Relaxed structures from a DFT study of these cases:
- solid Ni(C8H17N4)2 (C8H17N4 has SMILES CN(C)N=CC=N[N-]C(C)(C)C); molecular crystal, 2 formula units per primitive cell
- gaseous Ni(C8H17N4)2 (C8H17N4 has SMILES CN(C)N=CC=N[N-]C(C)(C)C); 2 formula units per primitive cell

They can include metastable forms, forms that only their symmetry keeps from distorting, and reference structures, such as a clean host or a free molecule. Many lattices were held, and may come from another functional.

The crystal (Ni(C8H17N4)2, net moment 4 μB), relaxed in rev-vdW-DF2 with the lattice free:
{"group": "P-1", "cell": {"a": 8.854, "b": 8.951, "c": 14.188, "alpha": 98.62, "beta": 90.86, "gamma": 115.86}, "sites": [["C", "2i", 0.028, 0.6304, 0.7313], ["C", "2i", 0.0851, 0.7504, 0.0616], ["C", "2i", 0.1039, 0.018, 0.1444], ["C", "2i", 0.1109, 0.8361, 0.3799], ["C", "2i", 0.1161, 0.8696, 0.6386], ["C", "2i", 0.1718, 0.7515, 0.681], ["C", "2i", 0.2198, 0.6509, 0.6005], ["C", "2i", 0.3166, 0.2071, 0.4355], ["C", "2i", 0.3339, 0.3531, 0.7559], ["C", "2i", 0.3459, 0.3681, 0.419], ["C", "2i", 0.3759, 0.5, 0.156], ["C", "2i", 0.3891, 0.849, 0.3732], ["C", "2i", 0.3979, 0.0504, 0.8916], ["C", "2i", 0.4133, 0.6106, 0.8807], ["C", "2i", 0.4275, 0.9018, 0.0963], ["C", "2i", 0.4776, 0.5242, 0.8013], ["H", "2i", 0.001, 0.7946, 0.5898], ["H", "2i", 0.0027, 0.2984, 0.2083], ["H", "2i", 0.0323, 0.0437, 0.8486], ["H", "2i", 0.0402, 0.9049, 0.4091], ["H", "2i", 0.0511, 0.2942, 0.9335], ["H", "2i", 0.0634, 0.5399, 0.7587], ["H", "2i", 0.0682, 0.7191, 0.4098], ["H", "2i", 0.085, 0.8043, 0.3008], ["H", "2i", 0.0861, 0.4412, 0.3189], ["H", "2i", 0.0892, 0.9497, 0.6957], ["H", "2i", 0.1094, 0.5772, 0.5479], ["H", "2i", 0.1145, 0.7811, 0.9889], ["H", "2i", 0.117, 0.6473, 0.0717], ["H", "2i", 0.125, 0.0788, 0.0797], ["H", "2i", 0.1663, 0.1162, 0.2076], ["H", "2i", 0.2148, 0.95, 0.5975], ["H", "2i", 0.2268, 0.3697, 0.7273], ["H", "2i", 0.259, 0.5629, 0.6275], ["H", "2i", 0.26, 0.1691, 0.5017], ["H", "2i", 0.2743, 0.378, 0.1209], ["H", "2i", 0.2896, 0.2701, 0.8097], ["H", "2i", 0.306, 0.6285, 0.8539], ["H", "2i", 0.3134, 0.4455, 0.474], ["H", "2i", 0.323, 0.7347, 0.5634], ["H", "2i", 0.324, 0.5577, 0.2122], ["H", "2i", 0.3413, 0.729, 0.4002], ["H", "2i", 0.3484, 0.1135, 0.9458], ["H", "2i", 0.3586, 0.8029, 0.035], ["H", "2i", 0.3724, 0.5319, 0.9369], ["H", "2i", 0.3771, 0.2905, 0.6973], ["H", "2i", 0.38, 0.8209, 0.2939], ["H", "2i", 0.4211, 0.5832, 0.1023], ["H", "2i", 0.478, 0.075, 0.5993], ["H", "2i", 0.4866, 0.2648, 0.0868], ["N", "2i", 0.1701, 0.8941, 0.1385], ["N", "2i", 0.2835, 0.9423, 0.8221], ["N", "2i", 0.2917, 0.938, 0.4091], ["N", "2i", 0.3227, 0.8553, 0.7528], ["N", "2i", 0.3463, 0.968, 0.1523], ["N", "2i", 0.3504, 0.0977, 0.3775], ["N", "2i", 0.4094, 0.4412, 0.344], ["N", "2i", 0.4602, 0.3664, 0.2745], ["Ni", "2i", 0.4645, 0.1503, 0.2628]]}

A free molecule (16 C, 34 H, 8 N and 1 Ni atoms, net moment 2 μB), relaxed in rev-vdW-DF2:
59
pbc="F F F"
H 3.39 0.919 2.369
H -3.412 -1.176 -2.435
H 3.044 2.358 0.529
H -1.281 -1.829 -3.345
H 2.23 4.032 -0.676
H 3.378 2.881 -1.446
H 2.218 3.785 -2.449
H -0.624 1.738 -1.821
H -0.38 3.389 -1.167
H 0.098 3.006 -2.857
H 1.517 0.532 -3.505
H 0.265 -0.389 -4.415
H 1.968 -0.907 -4.49
H 2.622 -0.55 -1.563
H 2.976 -1.994 -2.572
H 2.043 -2.169 -1.058
H 0.817 -1.706 3.902
H -0.84 -1.417 3.303
H -0.311 -3.079 3.68
H -1.477 -2.152 0.927
H -0.947 -3.8 1.354
H -0.276 -2.992 -0.086
H 2.068 -3.411 0.777
H 1.386 -4.244 2.197
H 2.525 -2.881 2.42
H -2.519 2.936 -0.123
H -3.58 2.93 1.311
H -3.998 1.934 -0.118
H -4.122 -0.146 1.341
H -3.728 0.847 2.779
H -2.745 -0.59 2.389
H -0.623 0.859 2.379
H -1.648 2.261 2.783
H -0.566 2.325 1.369
N 1.968 -0.493 2.003
N -2.777 -0.129 -0.799
C 2.574 0.649 1.696
C -2.522 -0.862 -1.888
C 2.343 1.523 0.609
C -1.276 -1.246 -2.415
N 1.381 2.204 -1.419
N 0.997 -1.383 -2.699
N 1.38 1.379 -0.287
N -0.101 -0.958 -1.881
N 0.96 -0.942 1.304
N -1.817 0.287 -0.025
C 2.353 3.279 -1.485
C 0.043 2.608 -1.833
C 1.194 -0.476 -3.837
C 2.224 -1.52 -1.924
C 0.015 -2.11 3.27
C -0.612 -2.832 0.949
C 1.7 -3.264 1.805
C -3.17 2.304 0.502
C -3.302 0.254 1.955
C -1.231 1.67 1.953
C 0.515 -2.288 1.828
C -2.378 1.132 1.098
Ni 0.072 -0.087 -0.163
